Relaxed structures from a DFT study of interstitial C at the coincidence interface of C54 TiSi2(001) with Ti-terminated TiN(111)

They can include metastable forms and reference structures, such as a clean host or a free molecule. Learned potentials proposed many of the starting structures, and made any amorphous part.

A slab (CN57Si84Ti118, net moment 8.6 μB), relaxed in r2SCAN with the first 59 atoms held:
260
Lattice="11.873 4.1324 0 2.3153 12.3972 0 0 0 33.44" pbc="T T F"
N 5.993 2.881 12.629
N 10.833 10.036 12.637
N 9.554 12.662 12.638
N 11.152 15.067 12.637
N 1.489 0.721 12.671
N 3.136 3.07 12.661
N 10.489 5.062 12.72
N 7.623 5.269 12.656
N 4.684 5.479 12.679
N 1.853 5.725 12.714
N 12.097 7.457 12.729
N 9.222 7.666 12.7
N 6.315 7.886 12.724
N 3.45 8.088 12.681
N 7.937 10.29 12.687
N 5.061 10.464 12.736
N 2.166 10.709 12.698
N 12.441 12.46 12.67
N 6.671 12.865 12.661
Ti 6.109 4.567 13.722
Ti 10.93 11.698 13.731
Ti 4.564 2.109 13.843
Ti 7.717 6.919 13.849
Ti 9.324 9.356 13.83
Ti 5.141 12.143 13.834
Ti 1.655 2.391 13.873
Ti 8.968 4.285 13.901
Ti 3.227 4.673 13.916
Ti 4.81 7.104 13.888
Ti 1.941 7.447 13.91
Ti 12.232 9.164 13.885
Ti 3.497 9.743 13.884
Ti 8.077 11.992 13.892
Ti 2.341 12.381 13.874
Ti 12.467 14.15 13.855
Ti 9.672 14.332 13.866
Ti 10.572 6.721 13.986
Ti 6.492 9.552 13.988
Si 6.182 6.657 16.047
Si 10.833 9.557 16.049
Si 13.532 13.508 16.039
Si 8.488 13.602 16.032
Si 1.203 1.204 16.094
Si 3.486 2.709 16.054
Si 8.522 5.519 16.061
Si 8.543 10.79 16.062
Si 3.856 11.013 16.078
Si 10.798 15.091 16.07
Ti 6.071 3.892 16.218
Si 3.765 5.577 16.19
Si 1.316 6.602 16.196
Ti 10.915 12.4 16.217
Ti 1.279 3.96 16.28
Ti 10.782 3.991 16.3
Ti 3.899 8.213 16.301
Ti 8.494 8.15 16.286
Ti 6.212 12.269 16.264
Si 6.184 9.599 16.443
Si 10.831 6.714 16.457
C 11.063 13.39 5.249
Ti 10.954 11.781 6.436
Ti 12.517 14.093 6.439
Ti 9.734 14.304 6.435
Ti 4.485 2.153 6.507
Ti 1.608 2.373 6.504
Ti 8.99 4.326 6.525
Ti 6.107 4.554 6.506
Ti 3.222 4.768 6.505
Ti 10.602 6.722 6.511
Ti 7.724 6.939 6.505
Ti 4.838 7.16 6.507
Ti 1.951 7.381 6.529
Ti 12.217 9.113 6.515
Ti 9.332 9.329 6.514
Ti 6.456 9.551 6.509
Ti 3.576 9.767 6.518
Ti 8.077 11.942 6.524
Ti 5.188 12.157 6.511
Ti 14.183 16.514 6.515
N 2.987 1.43 7.668
N 7.493 3.614 7.663
N 4.606 3.821 7.661
N 1.722 4.041 7.67
N 11.984 5.781 7.675
N 9.106 5.998 7.669
N 6.218 6.217 7.667
N 3.336 6.435 7.666
N 10.717 8.391 7.673
N 7.836 8.603 7.671
N 4.954 8.825 7.673
N 2.078 9.036 7.673
N 12.34 10.783 7.669
N 9.441 10.997 7.667
N 6.569 11.214 7.666
N 3.687 11.433 7.675
N 8.18 13.6 7.662
N 12.68 15.794 7.67
N 11.067 13.393 7.781
Ti 1.487 0.703 8.904
Ti 5.997 2.871 8.866
Ti 3.103 3.097 8.897
Ti 10.485 5.065 8.909
Ti 7.603 5.285 8.892
Ti 4.72 5.488 8.892
Ti 1.848 5.702 8.903
Ti 12.098 7.448 8.909
Ti 9.217 7.669 8.908
Ti 6.333 7.882 8.908
Ti 3.461 8.094 8.909
Ti 10.834 10.07 8.877
Ti 7.939 10.267 8.902
Ti 5.065 10.486 8.909
Ti 2.176 10.705 8.884
Ti 12.461 12.438 8.9
Ti 9.548 12.657 8.894
Ti 6.675 12.875 8.894
Ti 11.185 15.081 8.902
N 4.487 2.15 10.162
N 1.604 2.374 10.188
N 8.989 4.34 10.177
N 6.1 4.552 10.157
N 3.216 4.764 10.179
N 10.604 6.722 10.192
N 7.722 6.942 10.188
N 4.833 7.16 10.187
N 1.958 7.376 10.182
N 12.216 9.112 10.182
N 9.331 9.322 10.18
N 6.447 9.541 10.197
N 3.57 9.766 10.188
N 10.947 11.719 10.17
N 8.055 11.934 10.175
N 5.182 12.152 10.185
N 12.567 14.126 10.178
N 9.677 14.333 10.161
N 14.179 16.514 10.188
Ti 7.49 3.61 11.426
Ti 4.593 3.826 11.43
Ti 6.208 6.225 11.443
Ti 12.336 10.775 11.445
Ti 9.439 10.981 11.431
Ti 11.062 13.396 11.424
Ti 8.184 13.606 11.438
Ti 2.982 1.427 11.451
Ti 1.726 4.043 11.482
Ti 11.985 5.789 11.489
Ti 9.107 5.996 11.474
Ti 3.337 6.426 11.471
Ti 10.723 8.378 11.47
Ti 7.819 8.599 11.484
Ti 4.953 8.828 11.498
Ti 2.059 9.046 11.458
Ti 6.563 11.204 11.477
Ti 3.681 11.436 11.459
Ti 12.685 15.791 11.475
Ti 4.931 1.94 18.238
Ti 12.07 14.345 18.237
Si 7.369 3.343 18.294
Si 2.59 3.351 18.34
Si 4.871 4.685 18.309
Ti 7.311 6.073 18.319
Si 2.542 8.797 18.339
Ti 9.693 10.209 18.312
Si 2.58 11.59 18.326
Si 12.118 11.603 18.306
Si 4.856 12.963 18.309
Si 9.622 12.951 18.288
Si 9.637 4.72 18.384
Ti 2.557 6.072 18.389
Ti 12.089 6.053 18.427
Si 4.993 7.457 18.404
Si 9.683 7.468 18.428
Si 7.315 8.813 18.421
Si 12.008 8.812 18.392
Ti 4.904 10.231 18.41
Si 7.357 11.56 18.36
Si 4.995 3.319 20.443
Si 9.721 11.626 20.449
Si 7.243 12.961 20.447
Si 12.006 12.967 20.436
Ti 9.652 14.344 20.445
Si 0.164 0.521 20.523
Ti 2.573 1.944 20.486
Si 2.533 4.678 20.499
Si 7.272 4.662 20.471
Ti 4.94 6.047 20.496
Ti 9.694 6.063 20.528
Si 7.336 7.445 20.506
Si 2.59 7.471 20.491
Si 12.093 7.475 20.514
Si 4.907 8.807 20.504
Si 9.661 8.838 20.501
Ti 2.546 10.208 20.483
Ti 7.304 10.22 20.514
Ti 12.067 10.228 20.484
Si 4.959 11.633 20.508
Si 12.069 15.72 20.457
Si 1.352 2.625 22.627
Si 6.114 2.622 22.607
Ti 3.767 3.998 22.605
Ti 8.524 4.008 22.602
Si 1.403 5.388 22.626
Si 6.169 5.383 22.635
Si 8.464 6.744 22.612
Si 3.712 6.751 22.59
Ti 6.119 8.137 22.628
Ti 10.865 8.136 22.626
Si 3.767 9.534 22.597
Si 8.52 9.523 22.607
Si 6.069 10.893 22.636
Si 10.826 10.892 22.576
Ti 3.727 12.279 22.637
Ti 8.484 12.282 22.59
Ti 13.228 12.282 22.602
Si 6.139 13.657 22.602
Si 10.888 13.677 22.559
Si 13.192 15.03 22.63
Si 10.937 5.392 22.651
Si 3.757 2.614 24.733
Si 3.727 5.416 24.721
Si 8.491 5.405 24.735
Ti 3.741 8.138 24.716
Ti 8.479 8.131 24.734
Si 10.873 9.566 24.728
Si 3.758 10.857 24.739
Si 8.473 10.866 24.724
Ti 10.878 12.288 24.699
Si 8.549 13.643 24.74
Si 10.866 14.999 24.716
Si 1.414 1.273 24.759
Ti 1.365 4.003 24.811
Ti 6.133 3.997 24.827
Ti 10.911 4.013 24.84
Si 1.307 6.761 24.751
Si 6.052 6.76 24.77
Si 10.813 6.771 24.776
Si 6.176 9.53 24.772
Ti 6.117 12.287 24.799
Si 13.305 13.649 24.752
Ti 5.029 1.945 26.83
Si 11.875 8.859 26.847
Si 7.466 11.584 26.841
Si 2.755 3.242 26.886
Si 7.537 3.191 26.861
Si 4.749 4.825 26.863
Si 9.508 4.816 26.876
Ti 7.231 6.049 26.871
Ti 2.476 6.057 26.873
Ti 12.033 6.082 26.854
Si 4.857 7.521 26.931
Si 9.646 7.489 26.931
Si 2.61 8.756 26.922
Si 7.317 8.756 26.909
Ti 4.998 10.218 26.899
Ti 9.668 10.21 26.905
Si 2.74 11.465 26.871
Si 12.014 11.658 26.893
Si 9.731 12.921 26.907
Si 4.76 13.033 26.901
Ti 12.127 14.357 26.859

A slab (CN57Si84Ti118, net moment 9.8 μB), relaxed in r2SCAN with the first 59 atoms held:
260
Lattice="11.873 4.1324 0 2.3153 12.3972 0 0 0 33.44" pbc="T T F"
N 5.993 2.881 12.629
N 10.833 10.036 12.637
N 9.554 12.662 12.638
N 11.152 15.067 12.637
N 1.489 0.721 12.671
N 3.136 3.07 12.661
N 10.489 5.062 12.72
N 7.623 5.269 12.656
N 4.684 5.479 12.679
N 1.853 5.725 12.714
N 12.097 7.457 12.729
N 9.222 7.666 12.7
N 6.315 7.886 12.724
N 3.45 8.088 12.681
N 7.937 10.29 12.687
N 5.061 10.464 12.736
N 2.166 10.709 12.698
N 12.441 12.46 12.67
N 6.671 12.865 12.661
Ti 6.109 4.567 13.722
Ti 10.93 11.698 13.731
Ti 4.564 2.109 13.843
Ti 7.717 6.919 13.849
Ti 9.324 9.356 13.83
Ti 5.141 12.143 13.834
Ti 1.655 2.391 13.873
Ti 8.968 4.285 13.901
Ti 3.227 4.673 13.916
Ti 4.81 7.104 13.888
Ti 1.941 7.447 13.91
Ti 12.232 9.164 13.885
Ti 3.497 9.743 13.884
Ti 8.077 11.992 13.892
Ti 2.341 12.381 13.874
Ti 12.467 14.15 13.855
Ti 9.672 14.332 13.866
Ti 10.572 6.721 13.986
Ti 6.492 9.552 13.988
Si 6.182 6.657 16.047
Si 10.833 9.557 16.049
Si 13.532 13.508 16.039
Si 8.488 13.602 16.032
Si 1.203 1.204 16.094
Si 3.486 2.709 16.054
Si 8.522 5.519 16.061
Si 8.543 10.79 16.062
Si 3.856 11.013 16.078
Si 10.798 15.091 16.07
Ti 6.071 3.892 16.218
Si 3.765 5.577 16.19
Si 1.316 6.602 16.196
Ti 10.915 12.4 16.217
Ti 1.279 3.96 16.28
Ti 10.782 3.991 16.3
Ti 3.899 8.213 16.301
Ti 8.494 8.15 16.286
Ti 6.212 12.269 16.264
Si 6.184 9.599 16.443
Si 10.831 6.714 16.457
Ti 4.488 2.155 6.504
Ti 1.608 2.373 6.51
Ti 8.99 4.333 6.507
Ti 6.106 4.551 6.503
Ti 3.222 4.767 6.507
Ti 10.603 6.722 6.513
Ti 7.722 6.941 6.51
Ti 4.84 7.161 6.512
Ti 1.958 7.377 6.51
Ti 12.215 9.114 6.511
Ti 9.335 9.328 6.511
Ti 6.455 9.549 6.514
Ti 3.575 9.77 6.515
Ti 10.95 11.723 6.502
Ti 8.069 11.939 6.505
Ti 5.189 12.158 6.512
Ti 2.312 12.38 6.511
Ti 12.569 14.12 6.505
Ti 9.687 14.336 6.499
N 2.988 1.429 7.669
N 7.487 3.607 7.662
N 4.602 3.824 7.663
N 1.723 4.041 7.671
N 11.983 5.781 7.675
N 9.105 5.998 7.674
N 6.219 6.217 7.67
N 3.337 6.436 7.67
N 10.717 8.386 7.674
N 7.835 8.604 7.674
N 4.955 8.823 7.676
N 2.077 9.044 7.672
N 12.332 10.782 7.669
N 9.449 10.995 7.667
N 6.569 11.213 7.671
N 3.691 11.435 7.677
N 11.066 13.393 7.661
N 8.183 13.608 7.662
N 12.685 15.787 7.67
Ti 1.488 0.704 8.904
Ti 5.985 2.88 8.884
Ti 3.102 3.097 8.897
Ti 10.485 5.057 8.91
Ti 7.602 5.276 8.893
Ti 4.717 5.49 8.892
Ti 1.841 5.707 8.904
Ti 12.099 7.447 8.909
Ti 9.216 7.665 8.908
Ti 6.334 7.882 8.91
Ti 3.455 8.1 8.91
Ti 10.832 10.054 8.895
Ti 7.947 10.27 8.903
Ti 5.069 10.488 8.909
Ti 2.19 10.711 8.903
Ti 12.447 12.45 8.89
Ti 9.564 12.664 8.885
Ti 6.682 12.879 8.895
Ti 11.183 15.062 8.893
N 4.486 2.15 10.164
N 1.604 2.374 10.188
N 8.989 4.336 10.173
N 6.1 4.553 10.16
N 3.214 4.766 10.177
N 10.604 6.72 10.19
N 7.723 6.94 10.186
N 4.831 7.16 10.185
N 1.955 7.378 10.178
N 12.216 9.111 10.184
N 9.33 9.321 10.183
N 6.448 9.542 10.194
N 3.571 9.765 10.191
N 10.947 11.72 10.165
N 8.058 11.936 10.171
N 5.184 12.152 10.183
N 12.565 14.125 10.172
N 9.678 14.332 10.156
N 14.18 16.515 10.19
Ti 7.493 3.609 11.425
Ti 4.593 3.827 11.432
Ti 6.208 6.224 11.443
Ti 12.336 10.777 11.444
Ti 9.438 10.984 11.431
Ti 11.062 13.397 11.428
Ti 8.186 13.605 11.437
Ti 2.983 1.427 11.451
Ti 1.724 4.044 11.482
Ti 11.985 5.787 11.489
Ti 9.107 5.997 11.475
Ti 3.337 6.426 11.472
Ti 10.723 8.378 11.472
Ti 7.82 8.6 11.484
Ti 4.952 8.828 11.498
Ti 2.057 9.044 11.457
Ti 6.563 11.204 11.478
Ti 3.681 11.436 11.461
Ti 12.684 15.79 11.473
Ti 4.927 1.938 18.232
Ti 12.067 14.343 18.241
Si 7.366 3.34 18.293
Si 2.591 3.357 18.332
Si 4.877 4.689 18.304
Ti 7.315 6.076 18.319
Si 2.54 8.798 18.34
Ti 9.694 10.209 18.319
Si 2.576 11.586 18.327
Si 12.122 11.606 18.31
Si 9.619 12.945 18.292
Si 4.855 12.96 18.298
Si 9.641 4.722 18.388
Ti 2.562 6.077 18.385
Ti 12.092 6.055 18.426
Si 4.998 7.461 18.4
Si 9.69 7.474 18.434
Si 7.315 8.815 18.423
Si 12.014 8.819 18.396
Ti 4.901 10.229 18.406
Si 7.355 11.555 18.362
Si 4.991 3.32 20.422
Si 7.245 12.956 20.439
Si 11.996 12.966 20.448
Ti 9.66 14.336 20.447
Si 0.164 0.516 20.513
Ti 2.572 1.943 20.461
Si 2.532 4.68 20.484
Si 7.283 4.662 20.462
Ti 4.936 6.056 20.486
Ti 9.688 6.069 20.536
Si 7.345 7.449 20.512
Si 2.591 7.471 20.492
Si 12.085 7.481 20.511
Si 4.909 8.811 20.504
Si 9.655 8.841 20.527
Ti 2.547 10.202 20.487
Ti 7.315 10.215 20.522
Ti 12.057 10.238 20.494
Si 4.952 11.631 20.498
Si 9.73 11.623 20.472
Si 12.064 15.716 20.462
Si 1.362 2.606 22.595
Si 6.113 2.618 22.557
Ti 3.771 4.008 22.587
Ti 8.514 4.006 22.606
Si 1.41 5.403 22.588
Si 6.178 5.403 22.577
Si 10.93 5.376 22.634
Si 3.719 6.761 22.612
Ti 6.127 8.146 22.625
Ti 10.887 8.148 22.643
Si 3.763 9.518 22.617
Si 6.062 10.889 22.6
Si 10.815 10.898 22.645
Ti 3.72 12.267 22.63
Ti 8.462 12.272 22.594
Ti 13.228 12.283 22.598
Si 6.124 13.673 22.581
Si 10.88 13.653 22.623
Si 13.167 15.007 22.61
Si 8.479 6.779 22.654
Si 8.543 9.544 22.661
Si 3.699 2.625 24.727
Ti 1.393 4.014 24.713
Ti 6.131 4.009 24.697
Si 3.817 5.389 24.729
Si 1.384 6.743 24.718
Si 6.148 6.731 24.726
Si 6.126 9.548 24.742
Si 3.691 10.874 24.75
Ti 6.085 12.28 24.722
Si 13.243 13.645 24.749
Si 8.442 13.698 24.705
Si 1.421 1.272 24.755
Ti 10.879 3.983 24.796
Si 8.556 5.407 24.75
Si 10.888 6.713 24.76
Ti 3.751 8.136 24.786
Si 10.959 9.521 24.799
Si 8.427 10.929 24.79
Ti 10.841 12.277 24.848
Si 10.741 15.028 24.767
Ti 8.536 8.163 24.851
Ti 2.672 6.098 26.849
Si 5.101 7.377 26.834
Ti 9.747 10.322 26.849
Ti 11.927 14.218 26.838
Ti 4.847 1.974 26.873
Si 2.546 3.427 26.893
Si 7.216 3.383 26.936
Si 9.511 4.633 26.892
Si 4.982 4.65 26.888
Ti 12.109 6.025 26.91
Ti 7.364 6.111 26.882
Si 9.942 7.411 26.891
Si 2.449 8.894 26.89
Si 7.167 8.966 26.874
Ti 4.886 10.173 26.879
Si 12.371 11.441 26.943
Si 2.631 11.517 26.882
Si 7.235 11.628 26.936
Si 4.876 12.913 26.861
Si 9.302 13.118 26.924
Si 12.167 8.789 26.95
C 10.823 12.264 27.263

A slab (N57Si84Ti118, net moment 10.7 μB), relaxed in r2SCAN with the first 59 atoms held:
259
Lattice="11.873 4.1324 0 2.3153 12.3972 0 0 0 33.44" pbc="T T F"
N 5.993 2.881 12.629
N 10.833 10.036 12.637
N 9.554 12.662 12.638
N 11.152 15.067 12.637
N 1.489 0.721 12.671
N 3.136 3.07 12.661
N 10.489 5.062 12.72
N 7.623 5.269 12.656
N 4.684 5.479 12.679
N 1.853 5.725 12.714
N 12.097 7.457 12.729
N 9.222 7.666 12.7
N 6.315 7.886 12.724
N 3.45 8.088 12.681
N 7.937 10.29 12.687
N 5.061 10.464 12.736
N 2.166 10.709 12.698
N 12.441 12.46 12.67
N 6.671 12.865 12.661
Ti 6.109 4.567 13.722
Ti 10.93 11.698 13.731
Ti 4.564 2.109 13.843
Ti 7.717 6.919 13.849
Ti 9.324 9.356 13.83
Ti 5.141 12.143 13.834
Ti 1.655 2.391 13.873
Ti 8.968 4.285 13.901
Ti 3.227 4.673 13.916
Ti 4.81 7.104 13.888
Ti 1.941 7.447 13.91
Ti 12.232 9.164 13.885
Ti 3.497 9.743 13.884
Ti 8.077 11.992 13.892
Ti 2.341 12.381 13.874
Ti 12.467 14.15 13.855
Ti 9.672 14.332 13.866
Ti 10.572 6.721 13.986
Ti 6.492 9.552 13.988
Si 6.182 6.657 16.047
Si 10.833 9.557 16.049
Si 13.532 13.508 16.039
Si 8.488 13.602 16.032
Si 1.203 1.204 16.094
Si 3.486 2.709 16.054
Si 8.522 5.519 16.061
Si 8.543 10.79 16.062
Si 3.856 11.013 16.078
Si 10.798 15.091 16.07
Ti 6.071 3.892 16.218
Si 3.765 5.577 16.19
Si 1.316 6.602 16.196
Ti 10.915 12.4 16.217
Ti 1.279 3.96 16.28
Ti 10.782 3.991 16.3
Ti 3.899 8.213 16.301
Ti 8.494 8.15 16.286
Ti 6.212 12.269 16.264
Si 6.184 9.599 16.443
Si 10.831 6.714 16.457
Ti 4.488 2.155 6.504
Ti 1.608 2.373 6.511
Ti 8.991 4.333 6.507
Ti 6.106 4.551 6.503
Ti 3.222 4.767 6.507
Ti 10.603 6.722 6.513
Ti 7.722 6.941 6.51
Ti 4.84 7.161 6.512
Ti 1.958 7.377 6.51
Ti 12.215 9.114 6.511
Ti 9.335 9.328 6.511
Ti 6.455 9.548 6.514
Ti 3.575 9.77 6.515
Ti 10.95 11.723 6.502
Ti 8.069 11.939 6.505
Ti 5.189 12.158 6.512
Ti 2.312 12.38 6.511
Ti 12.569 14.12 6.505
Ti 9.687 14.336 6.499
N 2.988 1.429 7.669
N 7.487 3.607 7.662
N 4.602 3.824 7.663
N 1.723 4.041 7.671
N 11.983 5.781 7.675
N 9.105 5.998 7.674
N 6.219 6.217 7.67
N 3.337 6.436 7.67
N 10.717 8.386 7.674
N 7.835 8.604 7.674
N 4.955 8.823 7.676
N 2.077 9.044 7.673
N 12.332 10.782 7.669
N 9.449 10.995 7.667
N 6.569 11.213 7.671
N 3.691 11.435 7.677
N 11.066 13.393 7.661
N 8.183 13.608 7.662
N 12.685 15.787 7.67
Ti 1.488 0.704 8.904
Ti 5.985 2.88 8.884
Ti 3.102 3.097 8.897
Ti 10.485 5.057 8.91
Ti 7.602 5.276 8.893
Ti 4.717 5.49 8.892
Ti 1.841 5.707 8.904
Ti 12.099 7.447 8.909
Ti 9.216 7.665 8.908
Ti 6.334 7.882 8.91
Ti 3.455 8.1 8.91
Ti 10.832 10.054 8.895
Ti 7.947 10.27 8.903
Ti 5.069 10.488 8.909
Ti 2.19 10.711 8.903
Ti 12.447 12.45 8.89
Ti 9.564 12.664 8.885
Ti 6.682 12.879 8.895
Ti 11.183 15.062 8.893
N 4.486 2.15 10.164
N 1.604 2.374 10.188
N 8.989 4.336 10.173
N 6.1 4.553 10.16
N 3.214 4.766 10.177
N 10.604 6.72 10.19
N 7.723 6.94 10.186
N 4.831 7.16 10.185
N 1.955 7.378 10.178
N 12.216 9.111 10.184
N 9.33 9.321 10.183
N 6.448 9.542 10.194
N 3.571 9.765 10.191
N 10.947 11.72 10.165
N 8.058 11.936 10.171
N 5.184 12.152 10.183
N 12.565 14.125 10.172
N 9.678 14.332 10.156
N 14.18 16.515 10.19
Ti 7.493 3.609 11.425
Ti 4.593 3.827 11.432
Ti 6.208 6.224 11.443
Ti 12.336 10.777 11.444
Ti 9.438 10.984 11.431
Ti 11.062 13.397 11.428
Ti 8.186 13.605 11.437
Ti 2.983 1.427 11.451
Ti 1.724 4.044 11.482
Ti 11.985 5.787 11.489
Ti 9.107 5.997 11.475
Ti 3.337 6.426 11.472
Ti 10.722 8.378 11.472
Ti 7.82 8.6 11.484
Ti 4.952 8.829 11.498
Ti 2.056 9.044 11.457
Ti 6.563 11.204 11.478
Ti 3.681 11.436 11.461
Ti 12.684 15.79 11.474
Ti 4.928 1.938 18.237
Ti 12.066 14.341 18.238
Si 7.364 3.34 18.292
Si 2.59 3.354 18.335
Si 4.877 4.689 18.307
Ti 7.314 6.076 18.32
Si 2.538 8.795 18.339
Ti 9.694 10.209 18.316
Si 2.575 11.584 18.324
Si 12.121 11.604 18.31
Si 9.617 12.945 18.29
Si 4.854 12.959 18.302
Si 9.642 4.723 18.381
Ti 2.561 6.076 18.389
Ti 12.091 6.054 18.422
Si 4.997 7.461 18.405
Si 9.688 7.475 18.428
Si 7.314 8.815 18.425
Si 12.012 8.818 18.392
Ti 4.9 10.228 18.41
Si 7.356 11.557 18.364
Si 4.989 3.32 20.43
Si 7.241 12.956 20.446
Si 12 12.964 20.444
Ti 9.658 14.335 20.444
Si 12.061 15.717 20.448
Si 0.168 0.516 20.503
Ti 2.576 1.94 20.471
Si 2.535 4.679 20.491
Si 7.274 4.662 20.46
Ti 4.931 6.057 20.494
Ti 9.682 6.071 20.522
Si 7.338 7.448 20.513
Si 2.593 7.469 20.502
Si 12.086 7.479 20.502
Si 4.901 8.809 20.515
Si 9.653 8.841 20.514
Ti 2.553 10.2 20.483
Ti 7.306 10.217 20.527
Ti 12.057 10.234 20.491
Si 4.958 11.629 20.508
Si 9.723 11.622 20.468
Si 1.364 2.623 22.594
Si 6.111 2.613 22.558
Ti 3.771 4.005 22.6
Ti 8.52 4.005 22.597
Si 1.414 5.404 22.588
Si 6.176 5.401 22.583
Si 10.928 5.392 22.601
Si 3.72 6.767 22.638
Ti 6.124 8.145 22.632
Ti 10.884 8.15 22.626
Si 3.763 9.525 22.643
Si 8.53 9.524 22.64
Si 6.052 10.89 22.627
Si 10.816 10.892 22.625
Ti 3.708 12.265 22.628
Ti 8.466 12.269 22.597
Ti 13.224 12.279 22.605
Si 6.123 13.654 22.609
Si 10.872 13.653 22.61
Si 13.175 15.008 22.576
Si 8.475 6.763 22.651
Si 1.404 1.294 24.737
Si 3.707 2.62 24.744
Ti 1.4 4.021 24.721
Ti 6.138 4.004 24.698
Ti 10.877 3.993 24.715
Si 1.389 6.74 24.725
Si 6.154 6.724 24.735
Si 10.878 6.722 24.738
Si 8.461 10.89 24.746
Si 8.445 13.688 24.709
Si 13.201 13.676 24.722
Si 10.761 15.027 24.744
Si 3.826 5.379 24.752
Si 8.575 5.386 24.761
Ti 3.747 8.145 24.841
Ti 8.513 8.152 24.826
Si 6.122 9.54 24.758
Si 10.936 9.518 24.765
Si 3.654 10.903 24.772
Ti 6.076 12.269 24.797
Ti 10.845 12.27 24.824
Ti 9.72 10.213 26.843
Si 9.453 13.081 26.848
Ti 4.881 1.93 26.875
Si 2.577 3.386 26.885
Si 7.257 3.387 26.911
Si 5.022 4.623 26.916
Si 9.733 4.621 26.902
Ti 2.651 6.095 26.856
Ti 7.404 6.084 26.884
Ti 12.087 6.077 26.915
Si 5.135 7.319 26.874
Si 9.882 7.428 26.855
Si 12.105 8.803 26.919
Si 7.128 8.912 26.903
Si 2.337 8.956 26.866
Ti 4.853 10.208 26.856
Si 7.434 11.526 26.894
Si 12.243 11.461 26.871
Si 2.462 11.631 26.928
Si 4.735 12.966 26.85
Ti 11.933 14.316 26.856
